Relaxed structures: Fm-3m NaI(100) on P212121 BaSiO3(001)

5 cells of NaI(100) on 4 of BaSiO3(001), with [011] along [100]; the film is strained by +1.3% and −1.1% in the plane and +0.2% along its normal. The learned potential PET-MAD placed the film on the substrate, for up to three pairs of terminations. DFT then relaxed up to 6 Å on each side of the interface, with the rest of the substrate held and the rest of the film rigid, and the same atoms of each slab alone.

The interface (24 Ba, 30 I, 30 Na, 72 O and 24 Si atoms), relaxed in r2SCAN+rVV10:
180
Lattice="4.5694 0 0 0 22.3061 0 0 0 50.4" pbc="T T F"
O 3.473 2.272 7.594
O 3.473 7.848 7.594
O 3.473 13.425 7.594
O 3.473 19.001 7.594
Ba 1.258 3.793 7.885
Ba 1.258 9.37 7.885
Ba 1.258 14.946 7.885
Ba 1.258 20.523 7.885
O 3.467 5.154 8.381
O 3.467 10.731 8.381
O 3.467 16.308 8.381
O 3.467 21.884 8.381
Si 3.771 1.128 8.651
Si 3.771 6.704 8.651
Si 3.771 12.281 8.651
Si 3.771 17.857 8.651
O 0.84 1.173 9.031
O 0.84 6.749 9.031
O 0.84 12.326 9.031
O 0.84 17.902 9.031
O 3.126 1.515 10.16
O 3.126 7.092 10.16
O 3.126 12.668 10.16
O 3.126 18.245 10.16
Si 1.502 1.656 10.479
Si 1.502 7.233 10.479
Si 1.502 12.809 10.479
Si 1.502 18.386 10.479
O 1.205 3.227 10.668
O 1.205 8.803 10.668
O 1.205 14.38 10.668
O 1.205 19.956 10.668
Ba 3.545 4.535 11.335
Ba 3.545 10.111 11.335
Ba 3.545 15.688 11.335
Ba 3.545 21.264 11.335
O 1.159 0.664 11.684
O 1.159 6.241 11.684
O 1.159 11.817 11.684
O 1.159 17.394 11.684
O 3.412 3.43 13.718
O 3.412 9.006 13.718
O 3.412 14.583 13.718
O 3.412 20.159 13.718
Ba 1.054 1.756 14.041
Ba 1.054 7.333 14.041
Ba 1.054 12.909 14.041
Ba 1.054 18.486 14.041
O 3.398 0.448 14.629
O 3.398 6.024 14.629
O 3.398 11.601 14.629
O 3.398 17.177 14.629
Si 3.098 4.471 14.892
Si 3.098 10.048 14.892
Si 3.098 15.624 14.892
Si 3.098 21.201 14.892
O 1.476 4.358 15.261
O 1.476 9.934 15.261
O 1.476 15.511 15.261
O 1.476 21.087 15.261
O 3.761 4.007 16.35
O 3.761 9.584 16.35
O 3.761 15.16 16.35
O 3.761 20.737 16.35
Si 0.814 3.893 16.719
Si 0.814 9.47 16.719
Si 0.814 15.046 16.719
Si 0.814 20.623 16.719
O 1.114 2.341 16.982
O 1.114 7.917 16.982
O 1.114 13.494 16.982
O 1.114 19.07 16.982
Ba 3.339 1.032 17.57
Ba 3.339 6.609 17.57
Ba 3.339 12.185 17.57
Ba 3.339 17.762 17.57
O 1.127 4.935 17.893
O 1.127 10.512 17.893
O 1.127 16.088 17.893
O 1.127 21.665 17.893
O 3.489 2.05 19.937
O 3.514 7.702 19.927
O 3.512 13.375 19.98
O 3.397 18.822 19.957
Ba 1.246 3.749 20.206
Ba 1.248 9.346 20.202
Ba 1.275 20.528 20.202
Ba 1.269 14.985 20.368
O 3.458 5.074 20.712
O 3.462 10.714 20.654
O 3.482 21.776 20.901
Si 3.802 1.028 21.124
Si 3.798 6.603 21.051
Si 3.793 12.228 21.068
O 3.519 16.367 21.14
Si 3.733 17.956 21.268
O 0.845 6.609 21.446
O 0.858 1.1 21.471
O 0.839 12.24 21.462
O 0.741 18.3 21.651
O 3.13 7.02 22.519
O 3.139 1.515 22.569
O 3.121 12.563 22.553
O 3.024 18.543 22.655
Si 1.506 1.645 22.921
Si 1.499 7.149 22.894
O 1.219 3.219 23.021
O 1.208 8.721 22.984
Si 1.494 12.652 22.958
O 1.187 14.204 23.182
Si 1.444 18.368 23.18
Ba 3.572 4.487 23.592
Ba 3.555 9.979 23.552
Ba 3.509 21.224 23.735
Ba 3.527 15.534 23.795
O 1.216 17.003 23.944
O 1.138 19.759 23.938
O 1.175 0.663 24.126
O 1.195 6.153 24.098
O 1.21 11.534 24.062
Na 1.147 1.485 26.319
Na 1.164 19.495 26.341
Na 1.184 6.361 26.389
Na 1.21 11.139 26.38
I 3.464 8.666 26.723
I 3.488 13.246 26.675
I 3.434 3.871 26.882
I 3.47 17.456 26.886
Na 1.198 15.379 27.098
I 3.443 21.705 27.061
I 1.175 6.326 29.875
I 1.182 10.813 29.867
I 1.172 1.824 29.99
Na 3.459 4.045 30.04
Na 3.463 8.548 29.969
Na 3.467 12.987 30.006
I 1.176 19.664 30.024
I 1.181 15.227 30.099
Na 3.463 17.531 30.079
Na 3.46 21.914 30.133
Na 1.177 1.847 33.211
I 3.462 4.078 33.211
Na 1.177 6.309 33.211
I 3.462 8.539 33.211
Na 1.177 10.77 33.211
I 3.462 13.001 33.211
Na 1.177 15.231 33.211
I 3.462 17.462 33.211
Na 1.177 19.692 33.211
I 3.462 21.923 33.211
I 1.177 1.847 36.409
Na 3.462 4.078 36.409
I 1.177 6.309 36.409
Na 3.462 8.539 36.409
I 1.177 10.77 36.409
Na 3.462 13.001 36.409
I 1.177 15.231 36.409
Na 3.462 17.462 36.409
I 1.177 19.692 36.409
Na 3.462 21.923 36.409
Na 1.189 1.852 39.632
I 3.465 4.079 39.566
Na 1.189 6.313 39.632
I 3.465 8.54 39.566
Na 1.189 10.774 39.632
I 3.465 13.001 39.566
Na 1.189 15.236 39.632
I 3.465 17.462 39.566
Na 1.189 19.697 39.632
I 3.465 21.924 39.566
Na 3.469 4.079 42.667
Na 3.469 8.54 42.667
Na 3.469 13.001 42.667
Na 3.469 17.463 42.667
Na 3.469 21.924 42.667
I 1.183 1.847 42.842
I 1.183 6.308 42.842
I 1.183 10.77 42.842
I 1.183 15.231 42.842
I 1.183 19.692 42.842

The strained slab of Fm-3m NaI(100) alone (30 I and 30 Na atoms), relaxed in r2SCAN+rVV10:
60
Lattice="4.5694 0 0 0 22.3061 0 0 0 30.24" pbc="T T F"
I 3.463 4.09 7.091
I 3.467 8.552 7.093
I 3.453 13.013 7.094
I 3.465 17.471 7.099
I 3.464 21.934 7.095
Na 1.181 1.862 7.264
Na 1.187 6.319 7.259
Na 1.179 10.784 7.263
Na 1.173 15.244 7.276
Na 1.183 19.706 7.266
Na 3.473 4.088 10.298
Na 3.462 8.546 10.29
Na 3.462 13 10.292
Na 3.461 17.47 10.29
Na 3.462 21.933 10.288
I 1.184 1.858 10.361
I 1.176 6.316 10.357
I 1.178 10.777 10.362
I 1.172 15.236 10.37
I 1.177 19.702 10.363
Na 1.177 1.854 13.519
I 3.462 4.084 13.519
Na 1.177 6.315 13.519
I 3.462 8.546 13.519
Na 1.177 10.776 13.519
I 3.462 13.007 13.519
Na 1.177 15.237 13.519
I 3.462 17.468 13.519
Na 1.177 19.699 13.519
I 3.462 21.929 13.519
I 1.177 1.854 16.716
Na 3.462 4.084 16.716
I 1.177 6.315 16.716
Na 3.462 8.546 16.716
I 1.177 10.776 16.716
Na 3.462 13.007 16.716
I 1.177 15.237 16.716
Na 3.462 17.468 16.716
I 1.177 19.699 16.716
Na 3.462 21.929 16.716
Na 1.189 1.858 19.939
I 3.464 4.085 19.873
Na 1.189 6.32 19.939
I 3.464 8.546 19.873
Na 1.189 10.781 19.939
I 3.464 13.007 19.873
Na 1.189 15.242 19.939
I 3.464 17.469 19.873
Na 1.189 19.703 19.939
I 3.464 21.93 19.873
Na 3.469 4.085 22.975
Na 3.469 8.546 22.975
Na 3.469 13.008 22.975
Na 3.469 17.469 22.975
Na 3.469 21.93 22.975
I 1.183 1.853 23.149
I 1.183 6.314 23.149
I 1.183 10.776 23.149
I 1.183 15.237 23.149
I 1.183 19.698 23.149
